Relaxed point defects in Bi4Te3S3 (R3m)

Each is one defect in a periodic cell, named by the atoms that it adds and removes. Nearby atoms may have rearranged, and its site needn't be the most stable one. Unless it was free, the lattice is the bulk crystal's, which may come from another functional.

Mo in place of one Bi atom (Bi27MoS21Te21, charge +3), loosely relaxed in r2SCAN+rVV10:
70
Lattice="-8.3935 -7.269 0 2.0984 -10.9034 0 0 -2.423 19.8775" pbc="T T T"
Bi -6.283 -10.91 0.149
Bi -2.076 -10.913 0.146
Bi -8.368 -7.276 0.143
Bi -4.184 -7.266 0.147
Bi 0.009 -7.274 0.148
Bi -2.079 -3.633 0.142
Bi -4.177 -14.528 0.151
S -6.277 -13.311 1.517
S -2.083 -13.316 1.514
S -4.188 -9.691 1.516
S -0.004 -9.685 1.514
S -6.293 -6.075 1.516
S -2.1 -6.054 1.509
S 0.015 -2.431 1.511
Te -6.3 -15.746 4.189
Te -4.181 -12.099 4.297
Te -0.011 -12.131 4.286
Te -6.274 -8.532 4.273
Te -2.123 -8.488 4.266
Te -4.182 -4.852 4.261
Te -0.015 -4.825 4.267
Bi -6.313 -18.193 5.975
Bi -4.19 -14.557 5.978
Bi -0.024 -7.238 5.989
Bi -2.176 -10.951 6.122
Bi -6.35 -10.832 6.117
Bi -4.131 -7.291 6.095
Bi -2.124 -3.638 6.139
S -2.124 -13.313 7.884
S -4.217 -9.658 7.868
S -2.102 -6.095 7.874
S 0.004 -2.421 7.876
S -6.328 -13.775 8.121
S 0.365 -9.487 8.085
S -4.585 -16.757 8.17
Mo -6.327 -15.775 9.23
Bi -2.116 -15.686 9.697
Bi -4.174 -12.106 9.677
Bi 0.006 -12.115 9.67
Bi -6.343 -8.523 9.694
Bi -2.149 -8.434 9.709
Bi -0.033 -4.886 9.683
Te -6.343 -17.876 11.227
Te -4.467 -14.646 11.215
Te 0.221 -7.426 11.252
Te -6.339 -10.9 11.463
Te -2.127 -10.944 11.463
Te -4.214 -7.248 11.47
Te -2.12 -3.616 11.461
Te -4.166 -16.966 14.673
Te -6.257 -13.335 14.686
Te -2.072 -13.337 14.681
Te -4.162 -9.7 14.688
Te 0.024 -9.7 14.678
Te -2.049 -6.075 14.66
Te 0.038 -2.418 14.672
Bi -6.275 -15.76 16.487
Bi -2.07 -15.765 16.474
Bi -4.178 -12.12 16.486
Bi 0.019 -12.121 16.483
Bi -6.274 -8.481 16.489
Bi -2.074 -8.488 16.49
Bi 0.018 -4.847 16.476
S -6.272 -18.173 18.292
S -4.173 -14.558 18.275
S 0.013 -14.54 18.278
S -6.287 -10.895 18.278
S -2.068 -10.89 18.282
S -4.179 -7.266 18.285
S 0.019 -7.264 18.28

Mo in place of one Bi atom (Bi27MoS21Te21, charge +1, atomic moments summing to 1.8 μB), loosely relaxed in r2SCAN+rVV10:
70
Lattice="-8.3935 -7.269 0 2.0984 -10.9034 0 0 -2.423 19.8775" pbc="T T T"
Bi -4.197 -14.534 0.115
Bi -6.3 -10.899 0.11
Bi -2.103 -10.904 0.112
Bi 2.093 -10.902 0.116
Bi -4.201 -7.267 0.11
Bi -0.007 -7.266 0.121
Bi -2.101 -3.633 0.116
S -6.297 -13.311 1.46
S -2.111 -13.321 1.461
S -4.211 -9.688 1.456
S -0.021 -9.684 1.465
S -6.304 -6.059 1.459
S -2.112 -6.055 1.464
S -0.007 -2.42 1.461
Te -6.27 -15.759 4.284
Te -4.176 -4.862 4.33
Te 0.021 -4.859 4.329
Te -4.158 -12.106 4.37
Te 0.02 -12.123 4.353
Te -6.284 -8.506 4.367
Te -2.093 -8.492 4.364
Bi -6.313 -18.148 6.146
Bi -4.195 -14.579 6.118
Bi -6.321 -10.857 6.145
Bi -4.145 -7.288 6.138
Bi 0.034 -7.275 6.118
Bi -2.13 -10.952 6.159
Bi -2.096 -3.647 6.151
S -2.104 -13.333 7.908
S -4.211 -9.691 7.899
S -2.087 -6.084 7.905
S 0.009 -2.417 7.904
S -4.489 -16.779 8.104
S -6.287 -13.705 8.107
S 0.302 -9.519 8.089
Mo -6.293 -15.747 9.43
Bi -2.133 -15.725 9.664
Bi -4.188 -12.138 9.682
Bi 0.035 -12.095 9.653
Bi -6.318 -8.472 9.674
Bi -2.086 -8.463 9.669
Bi 0.001 -4.894 9.669
Te -6.307 -17.947 11.292
Te -4.407 -14.64 11.29
Te 0.171 -7.386 11.306
Te -2.107 -3.624 11.425
Te -6.322 -10.889 11.454
Te -2.11 -10.916 11.455
Te -4.19 -7.26 11.459
Te -4.182 -16.967 14.64
Te -6.279 -13.333 14.645
Te -2.087 -13.334 14.643
Te -4.181 -9.695 14.648
Te 0.017 -9.7 14.646
Te -2.071 -6.064 14.638
Te 0.019 -2.42 14.647
Bi -2.094 -15.756 16.444
Bi -4.198 -12.12 16.45
Bi 0.001 -4.845 16.448
Bi -6.293 -15.754 16.454
Bi -0.002 -12.118 16.45
Bi -6.296 -8.48 16.455
Bi -2.095 -8.482 16.455
S -6.3 -18.172 18.239
S -4.193 -14.539 18.233
S 0 -14.537 18.238
S -6.299 -10.89 18.237
S -2.095 -10.898 18.238
S -4.194 -7.265 18.238
S -0.004 -7.265 18.238

Mo in place of one Bi atom (Bi27MoS21Te21, charge -1, atomic moments summing to 3.3 μB), loosely relaxed in r2SCAN+rVV10:
70
Lattice="-8.3935 -7.269 0 2.0984 -10.9034 0 0 -2.423 19.8775" pbc="T T T"
Bi -4.26 -14.607 0.115
Bi -2.05 -10.913 0.111
Bi -6.324 -10.824 0.127
Bi -4.243 -7.26 0.115
Bi 0.002 -7.307 0.127
Bi -2.085 -3.576 0.128
S 0.242 -9.85 1.247
S -6.564 -6.206 1.257
S -0.003 -2.105 1.267
S -6.331 -13.331 1.42
S -2.107 -13.346 1.42
S -4.175 -9.669 1.43
S -2.112 -6.056 1.437
Te -6.272 -15.766 4.3
Te -4.176 -12.118 4.314
Te 0.033 -12.115 4.3
Te -6.275 -8.479 4.303
Te -2.055 -8.501 4.304
Te -4.191 -4.862 4.304
Te 0.023 -4.83 4.302
Bi -6.29 -18.173 6.107
Bi -4.199 -14.538 6.108
Bi -6.29 -10.893 6.111
Bi -2.087 -10.909 6.112
Bi -4.193 -7.273 6.109
Bi 0.011 -7.269 6.105
Bi -2.098 -3.625 6.107
S -4.185 -16.966 7.903
S -6.291 -13.321 7.905
S -2.091 -13.326 7.907
S -4.188 -9.694 7.906
S 0.003 -9.686 7.901
S -2.093 -6.054 7.902
S -0.001 -2.425 7.904
Bi -6.289 -15.743 9.643
Bi -4.189 -12.111 9.643
Bi 0.007 -12.115 9.648
Bi -6.284 -8.477 9.648
Bi -2.091 -8.478 9.638
Bi -4.19 -4.844 9.64
Bi 0.007 -4.843 9.638
Te -6.301 -18.16 11.468
Te -4.209 -14.531 11.464
Te -6.308 -10.902 11.467
Te -2.11 -10.894 11.465
Te -4.208 -7.259 11.466
Te -0.016 -7.26 11.463
Te -2.114 -3.628 11.468
Te -4.158 -16.944 14.72
Te -6.295 -13.365 14.707
Te -2.112 -13.331 14.701
Te -4.178 -9.694 14.686
Te 0.027 -9.684 14.69
Te -2.096 -6.05 14.706
Te 0.028 -2.433 14.685
Bi -2.136 -15.767 16.518
Bi -6.315 -15.711 16.526
Bi -4.184 -12.124 16.49
Bi -0.003 -12.106 16.509
Bi -6.303 -8.497 16.526
Bi -2.107 -8.482 16.52
Bi -0.026 -4.831 16.537
S -4.215 -14.521 18.247
S -2.125 -10.91 18.22
S 0.019 -7.283 18.243
S -4.183 -7.236 18.244
S -6.31 -18.419 18.347
S 0.216 -14.406 18.358
S -6.485 -10.792 18.362
Mo 2.088 -13.322 19.814

Mo in place of one Bi atom (Bi27MoS21Te21, atomic moments summing to 2.6 μB), loosely relaxed in r2SCAN+rVV10:
70
Lattice="-8.3935 -7.269 0 2.0984 -10.9034 0 0 -2.423 19.8775" pbc="T T T"
Bi -4.271 -14.61 0.101
Bi -2.033 -10.937 0.106
Bi -6.327 -10.833 0.114
Bi -4.246 -7.275 0.115
Bi 0.012 -7.305 0.121
Bi -2.096 -3.587 0.119
S 0.219 -9.84 1.252
S -6.538 -6.194 1.253
S -0.009 -2.147 1.254
S -6.337 -13.326 1.429
S -2.097 -13.338 1.429
S -4.185 -9.678 1.425
S -2.125 -6.058 1.432
Te -6.267 -15.75 4.341
Te -4.174 -12.115 4.343
Te 0.022 -12.115 4.343
Te -6.269 -8.477 4.343
Te -2.067 -8.485 4.341
Te -4.187 -4.845 4.34
Te 0.021 -4.83 4.344
Bi -6.288 -18.164 6.138
Bi -4.196 -14.534 6.143
Bi -6.289 -10.889 6.142
Bi -2.083 -10.899 6.14
Bi -4.189 -7.264 6.136
Bi 0.011 -7.259 6.127
Bi -2.096 -3.622 6.133
S -4.176 -16.962 7.931
S -6.294 -13.318 7.934
S -2.087 -13.32 7.933
S -4.186 -9.685 7.93
S 0.008 -9.676 7.926
S -2.088 -6.048 7.927
S -0.002 -2.42 7.931
Bi -6.282 -15.738 9.659
Bi -4.184 -12.103 9.659
Bi 0.009 -12.103 9.667
Bi -6.281 -8.472 9.665
Bi -2.083 -8.467 9.656
Bi -4.181 -4.837 9.661
Bi 0.011 -4.836 9.661
Te -6.296 -18.154 11.473
Te -4.205 -14.525 11.472
Te -6.3 -10.896 11.478
Te -2.109 -10.883 11.475
Te -4.199 -7.261 11.471
Te 0.001 -7.256 11.472
Te -2.103 -3.614 11.48
Te -4.183 -16.98 14.674
Te -6.304 -13.337 14.672
Te -2.087 -13.323 14.669
Te -4.201 -9.706 14.663
Te 0.008 -9.71 14.653
Te -2.088 -6.065 14.658
Te 0.009 -2.43 14.657
Bi -2.14 -15.785 16.457
Bi -6.319 -15.718 16.461
Bi -4.173 -12.137 16.459
Bi -0.002 -12.115 16.471
Bi -6.308 -8.511 16.473
Bi -2.103 -8.495 16.466
Bi -0.027 -4.843 16.474
S -4.218 -14.546 18.213
S -2.114 -10.907 18.198
S 0.013 -7.283 18.218
S -4.202 -7.245 18.226
S -6.3 -18.381 18.345
S 0.189 -14.426 18.339
S -6.487 -10.805 18.324
Mo -0.014 -2.426 19.796

Mo in place of one Bi atom (Bi27MoS21Te21, charge +2, atomic moments summing to 0.9 μB), loosely relaxed in r2SCAN+rVV10:
70
Lattice="-8.3935 -7.269 0 2.0984 -10.9034 0 0 -2.423 19.8775" pbc="T T T"
Bi -4.217 -7.318 0.021
Bi -4.389 -14.72 0.102
Bi -2.32 -11.057 0.084
Bi -6.312 -10.81 0.094
Bi -0.053 -7.02 0.108
Bi -2.191 -3.536 0.072
Mo 1.734 -10.732 0.173
S -6.729 -6.272 1.21
S -0.095 -2.02 1.179
S -2.207 -13.408 1.417
S -6.354 -13.29 1.43
S -2.077 -5.883 1.425
S 0.228 -9.88 1.476
S -4.237 -9.776 1.46
Te -6.254 -15.76 4.356
Te -4.163 -12.128 4.373
Te 0.034 -12.116 4.353
Te -6.266 -8.493 4.364
Te -2.058 -8.485 4.355
Te -4.179 -4.867 4.362
Te 0.046 -4.826 4.359
Bi 0.026 -7.267 6.15
Bi -2.075 -3.645 6.15
Bi -6.273 -18.173 6.163
Bi -4.173 -14.538 6.177
Bi -6.269 -10.901 6.181
Bi -2.071 -10.904 6.164
Bi -4.186 -7.278 6.168
S 0.024 -9.677 7.95
S -2.072 -6.061 7.942
S -4.17 -16.988 7.956
S -6.274 -13.339 7.962
S -2.079 -13.32 7.958
S -4.169 -9.701 7.967
S 0.013 -2.43 7.952
Bi -6.266 -15.75 9.688
Bi -4.169 -12.119 9.687
Bi 0.029 -12.119 9.676
Bi -6.262 -8.483 9.688
Bi -2.066 -8.483 9.677
Bi -4.161 -4.849 9.679
Bi 0.027 -4.849 9.668
Te -6.282 -18.173 11.512
Te -4.177 -14.54 11.505
Te -6.292 -10.912 11.507
Te -2.084 -10.902 11.504
Te -4.18 -7.265 11.498
Te 0.01 -7.265 11.493
Te -2.087 -3.631 11.486
Te -4.204 -16.994 14.635
Te -6.316 -13.362 14.621
Te -2.105 -13.358 14.582
Te -4.215 -9.7 14.576
Te -0.033 -9.701 14.578
Te -2.091 -6.064 14.639
Te -0.017 -2.427 14.609
Bi -2.145 -15.762 16.341
Bi -6.387 -15.76 16.353
Bi -4.232 -12.084 16.445
Bi -0.044 -12.141 16.393
Bi -6.286 -8.538 16.445
Bi -2.164 -8.517 16.423
Bi -0.014 -4.809 16.398
S -6.193 -10.912 18.202
S -4.263 -7.363 18.243
S -4.242 -14.451 18.308
S -2.252 -10.869 18.276
S -0.009 -7.361 18.255
S -6.393 -18.535 18.425
S 0.248 -14.261 18.386

Mo in place of one Bi atom (Bi27MoS21Te21, charge +3), loosely relaxed in HSE06:
70
Lattice="-8.3935 -7.269 0 2.0984 -10.9034 0 0 -2.423 19.8775" pbc="T T T"
Bi -4.447 -14.742 0.042
Bi -2.33 -11.083 0.046
Bi -6.209 -10.851 0.01
Bi -0.037 -6.967 0.052
Mo 1.685 -10.734 0.184
S -6.824 -6.268 1.14
S -0.136 -1.881 1.086
S -2.261 -13.474 1.329
S -2.069 -5.819 1.347
S -6.317 -13.301 1.367
S -4.209 -9.82 1.418
S 0.208 -9.886 1.469
Te 0.04 -12.127 4.447
Te -6.266 -8.494 4.435
Te -6.252 -15.758 4.456
Te -4.148 -12.134 4.466
Te -2.05 -8.482 4.453
Te -4.162 -4.862 4.455
Te 0.054 -4.841 4.461
Bi -6.267 -18.173 6.218
Bi -4.167 -14.543 6.238
Bi -6.265 -10.905 6.228
Bi -2.067 -10.909 6.229
Bi -4.182 -7.27 6.218
Bi 0.027 -7.274 6.226
Bi -2.069 -3.645 6.223
S -4.172 -16.979 8.009
S -6.267 -13.33 8.011
S -2.076 -13.323 8.011
S -4.164 -9.702 8.025
S 0.038 -9.687 8.009
S -2.085 -6.063 7.99
S 0.02 -2.433 8.009
Bi -6.264 -15.746 9.729
Bi -4.168 -12.115 9.72
Bi 0.034 -12.121 9.717
Bi -6.257 -8.481 9.713
Bi -2.065 -8.487 9.713
Bi -4.165 -4.847 9.72
Bi 0.029 -4.846 9.697
Te -6.28 -18.17 11.523
Te -4.177 -14.536 11.532
Te -6.298 -10.907 11.514
Te -2.087 -10.902 11.519
Te -4.179 -7.266 11.512
Te 0.008 -7.26 11.513
Te -2.08 -3.635 11.506
Te -2.063 -13.37 14.527
Te -0.02 -9.704 14.505
Te -4.187 -17.016 14.568
Te -6.309 -13.341 14.57
Te -4.195 -9.689 14.553
Te -2.06 -6.065 14.608
Te 0.009 -2.429 14.594
Bi -6.391 -15.758 16.24
Bi -2.137 -15.768 16.226
Bi -0.025 -12.141 16.34
Bi 0.011 -4.81 16.346
Bi -4.211 -12.077 16.37
Bi -6.278 -8.545 16.389
Bi -2.125 -8.522 16.362
S -6.096 -10.943 18.139
S -4.202 -7.391 18.235
S 0.023 -7.371 18.213
S -4.259 -14.451 18.313
S -2.258 -10.877 18.263
S -6.434 -18.577 18.407
S 0.269 -14.176 18.359
Bi -4.178 -9.804 19.814
Bi -2.318 -6.024 19.853

Mo in place of one Bi atom (Bi27MoS21Te21, charge +2, atomic moments summing to 0.9 μB), loosely relaxed in HSE06:
70
Lattice="-8.3935 -7.269 0 2.0984 -10.9034 0 0 -2.423 19.8775" pbc="T T T"
Bi -2.359 -11.099 0.05
Bi -6.293 -10.804 0.045
Bi -2.183 -3.5 0.019
Bi -4.419 -14.782 0.059
Bi -0.056 -6.954 0.078
Mo 1.711 -10.719 0.154
S -0.098 -2.007 1.098
S -6.746 -6.291 1.154
S -2.206 -13.421 1.345
S -6.352 -13.278 1.363
S -4.249 -9.813 1.41
S -2.054 -5.822 1.367
S 0.268 -9.906 1.467
Te -6.259 -15.763 4.427
Te -4.157 -12.129 4.441
Te 0.039 -12.118 4.421
Te -6.261 -8.491 4.433
Te -2.059 -8.488 4.434
Te -4.169 -4.863 4.435
Te 0.048 -4.839 4.435
Bi -6.274 -18.176 6.203
Bi -4.173 -14.537 6.208
Bi -6.269 -10.904 6.214
Bi -2.074 -10.91 6.203
Bi -4.189 -7.273 6.21
Bi 0.024 -7.273 6.201
Bi -2.072 -3.642 6.194
S -4.175 -16.983 7.979
S -6.271 -13.338 7.986
S -2.084 -13.323 7.981
S -4.173 -9.696 7.989
S 0.021 -9.688 7.977
S -2.075 -6.056 7.972
S 0.019 -2.429 7.979
Bi -6.272 -15.748 9.697
Bi -4.171 -12.115 9.698
Bi 0.028 -12.125 9.69
Bi -6.263 -8.479 9.701
Bi -2.069 -8.486 9.685
Bi -4.169 -4.847 9.687
Bi 0.026 -4.848 9.679
Te -6.289 -18.17 11.497
Te -4.188 -14.536 11.488
Te -6.296 -10.903 11.491
Te -2.085 -10.903 11.493
Te -4.182 -7.26 11.481
Te 0 -7.264 11.476
Te -2.092 -3.636 11.47
Te -4.195 -16.994 14.636
Te -6.317 -13.351 14.621
Te -2.087 -13.375 14.598
Te -4.206 -9.694 14.58
Te -0.034 -9.696 14.581
Te -0.022 -2.429 14.616
Te -2.083 -6.063 14.658
Bi -6.394 -15.753 16.311
Bi -2.15 -15.771 16.322
Bi -4.218 -12.074 16.425
Bi -0.042 -12.144 16.385
Bi -6.277 -8.542 16.43
Bi -2.168 -8.522 16.412
Bi -0.012 -4.797 16.38
S -6.141 -10.905 18.17
S -2.277 -10.857 18.241
S -4.283 -7.406 18.219
S -0.012 -7.372 18.218
S -4.234 -14.44 18.278
S -6.392 -18.56 18.424
S 0.265 -14.225 18.369
Bi -4.199 -9.751 19.85

Mo in place of one Bi atom (Bi27MoS21Te21, charge +1, atomic moments summing to 1.8 μB), relaxed in HSE06:
70
Lattice="-8.3935 -7.269 0 2.0984 -10.9034 0 0 -2.423 19.8775" pbc="T T T"
Bi -4.297 -14.542 0.038
Bi -2.234 -3.687 0.04
Bi -6.247 -10.877 0.058
Bi -1.967 -10.917 0.062
Bi -4.246 -7.306 0.051
Bi 0.047 -7.321 0.072
S -6.613 -6.216 1.113
S 0.237 -9.887 1.225
S -0.027 -2.054 1.157
S -2.129 -13.362 1.349
S -6.292 -13.329 1.386
S -4.135 -9.697 1.351
S -2.18 -5.988 1.357
Te -6.27 -15.754 4.417
Te -4.167 -12.111 4.429
Te 0.025 -12.108 4.416
Te -6.28 -8.473 4.4
Te -2.065 -8.485 4.409
Te -4.191 -4.848 4.426
Te 0.024 -4.825 4.414
Bi -6.292 -18.165 6.186
Bi -4.198 -14.531 6.193
Bi -6.29 -10.887 6.187
Bi -2.09 -10.898 6.195
Bi -4.196 -7.261 6.183
Bi 0.006 -7.26 6.186
Bi -2.095 -3.613 6.19
S -4.187 -16.956 7.961
S -6.294 -13.309 7.964
S -2.088 -13.312 7.965
S -4.189 -9.684 7.964
S 0.009 -9.678 7.96
S -2.1 -6.051 7.958
S 0.002 -2.415 7.964
Bi -6.287 -15.734 9.679
Bi -4.185 -12.099 9.676
Bi 0.01 -12.106 9.682
Bi -6.28 -8.466 9.679
Bi -2.086 -8.468 9.67
Bi -4.19 -4.836 9.68
Bi 0.013 -4.832 9.671
Te -6.299 -18.155 11.472
Te -4.209 -14.522 11.468
Te -6.307 -10.887 11.465
Te -2.109 -10.887 11.471
Te -4.205 -7.253 11.469
Te -0.013 -7.248 11.465
Te -2.111 -3.616 11.476
Te 0.014 -9.682 14.609
Te -4.172 -16.978 14.668
Te -6.278 -13.336 14.67
Te -2.101 -13.338 14.657
Te -4.188 -9.708 14.679
Te -2.085 -6.056 14.658
Te 0.029 -2.445 14.657
Bi -2.132 -15.79 16.388
Bi -6.343 -15.73 16.431
Bi -4.175 -12.136 16.42
Bi 0.004 -12.091 16.431
Bi -6.318 -8.522 16.449
Bi -2.068 -8.497 16.438
Bi -0.012 -4.846 16.466
S -4.279 -14.566 18.23
S -2.09 -10.881 18.202
S 0.048 -7.344 18.219
S -4.161 -7.247 18.229
S -6.366 -18.38 18.336
S 0.281 -14.311 18.299
S -6.496 -10.816 18.324
Mo -0.004 -2.506 19.823

Mo in place of one Bi atom (Bi27MoS21Te21, atomic moments summing to 2.7 μB), loosely relaxed in HSE06:
70
Lattice="-8.3935 -7.269 0 2.0984 -10.9034 0 0 -2.423 19.8775" pbc="T T T"
Bi -4.269 -14.619 0.073
Bi -2.027 -10.934 0.08
Bi -6.33 -10.831 0.084
Bi -4.248 -7.269 0.089
Bi 0.011 -7.313 0.095
Bi -2.091 -3.584 0.091
S 0.21 -9.835 1.194
S -6.534 -6.191 1.193
S -0.011 -2.153 1.196
S -6.339 -13.334 1.366
S -2.087 -13.335 1.371
S -4.193 -9.671 1.366
S -2.124 -6.056 1.373
Te -6.271 -15.753 4.396
Te -4.177 -12.112 4.405
Te 0.028 -12.112 4.395
Te -6.277 -8.477 4.396
Te -2.069 -8.482 4.395
Te -4.183 -4.847 4.403
Te 0.023 -4.833 4.399
Bi -6.289 -18.167 6.169
Bi -4.196 -14.532 6.172
Bi -6.289 -10.889 6.174
Bi -2.086 -10.899 6.171
Bi -4.193 -7.266 6.171
Bi 0.011 -7.264 6.166
Bi -2.093 -3.621 6.17
S -4.182 -16.959 7.941
S -6.29 -13.318 7.944
S -2.088 -13.319 7.945
S -4.186 -9.687 7.943
S 0.009 -9.681 7.938
S -2.088 -6.05 7.941
S 0.004 -2.419 7.942
Bi -6.282 -15.736 9.659
Bi -4.181 -12.103 9.66
Bi 0.014 -12.106 9.662
Bi -6.277 -8.468 9.662
Bi -2.081 -8.469 9.653
Bi -4.181 -4.838 9.654
Bi 0.015 -4.837 9.654
Te -4.2 -14.525 11.448
Te -2.102 -10.886 11.448
Te -4.197 -7.256 11.449
Te -0.004 -7.256 11.449
Te -6.297 -18.155 11.453
Te -6.3 -10.894 11.45
Te -2.105 -3.622 11.45
Te -4.182 -16.963 14.701
Te -6.285 -13.349 14.704
Te -2.107 -13.332 14.699
Te -4.192 -9.708 14.683
Te 0.007 -9.697 14.678
Te -2.102 -6.063 14.684
Te 0.011 -2.432 14.666
Bi -2.147 -15.791 16.465
Bi -6.321 -15.714 16.469
Bi -4.168 -12.138 16.468
Bi -0.002 -12.114 16.467
Bi -6.308 -8.514 16.472
Bi -2.107 -8.494 16.473
Bi -0.026 -4.842 16.475
S -4.217 -14.544 18.193
S -2.113 -10.911 18.181
S 0.016 -7.275 18.199
S -4.213 -7.243 18.208
S -6.297 -18.387 18.341
S 0.189 -14.421 18.332
S -6.495 -10.8 18.324
Mo -0.015 -2.426 19.75

Mo in place of one Bi atom (Bi27MoS21Te21, charge -1, atomic moments summing to 3.3 μB), relaxed in HSE06:
70
Lattice="-8.3935 -7.269 0 2.0984 -10.9034 0 0 -2.423 19.8775" pbc="T T T"
Bi -4.261 -14.608 0.086
Bi -2.045 -10.911 0.083
Bi -6.325 -10.824 0.094
Bi -4.247 -7.26 0.085
Bi 0.006 -7.314 0.1
Bi -2.081 -3.571 0.099
S 0.209 -9.831 1.204
S -6.529 -6.189 1.206
S -0.002 -2.138 1.219
S -6.333 -13.338 1.363
S -2.1 -13.347 1.363
S -4.181 -9.665 1.373
S -2.112 -6.056 1.374
Te -6.275 -15.756 4.37
Te -4.179 -12.121 4.375
Te 0.02 -12.116 4.372
Te -6.279 -8.482 4.371
Te -2.074 -8.486 4.372
Te -4.185 -4.852 4.376
Te 0.02 -4.842 4.376
Bi -6.291 -18.173 6.142
Bi -4.198 -14.539 6.144
Bi -6.29 -10.899 6.144
Bi -2.092 -10.906 6.145
Bi -4.196 -7.271 6.145
Bi 0.005 -7.271 6.141
Bi -2.096 -3.629 6.143
S -4.183 -16.967 7.915
S -6.291 -13.324 7.92
S -2.09 -13.326 7.919
S -4.189 -9.693 7.918
S 0.005 -9.685 7.911
S -2.091 -6.056 7.917
S 0 -2.428 7.913
Bi -6.285 -15.744 9.638
Bi -4.185 -12.11 9.637
Bi 0.01 -12.115 9.639
Bi -6.281 -8.475 9.64
Bi -2.086 -8.479 9.631
Bi -4.183 -4.844 9.632
Bi 0.012 -4.843 9.631
Te -6.301 -18.165 11.435
Te -4.201 -14.531 11.429
Te -6.3 -10.901 11.431
Te -2.103 -10.896 11.432
Te -4.2 -7.263 11.431
Te -0.007 -7.263 11.429
Te -2.105 -3.628 11.432
Te -6.309 -13.361 14.74
Te -2.11 -13.329 14.735
Te -4.182 -9.69 14.722
Te 0.022 -9.675 14.726
Te -2.099 -6.047 14.737
Te 0.021 -2.428 14.715
Te -4.165 -16.951 14.75
Bi -2.146 -15.781 16.518
Bi -6.321 -15.697 16.528
Bi -4.172 -12.131 16.488
Bi 0.001 -12.1 16.508
Bi -6.302 -8.503 16.525
Bi -2.109 -8.484 16.525
Bi -0.034 -4.833 16.536
S -4.212 -14.518 18.219
S -2.12 -10.916 18.201
S 0.023 -7.274 18.223
S -4.19 -7.24 18.223
S -6.306 -18.414 18.326
S 0.208 -14.406 18.335
S -6.488 -10.794 18.344
Mo -0.011 -2.417 19.762
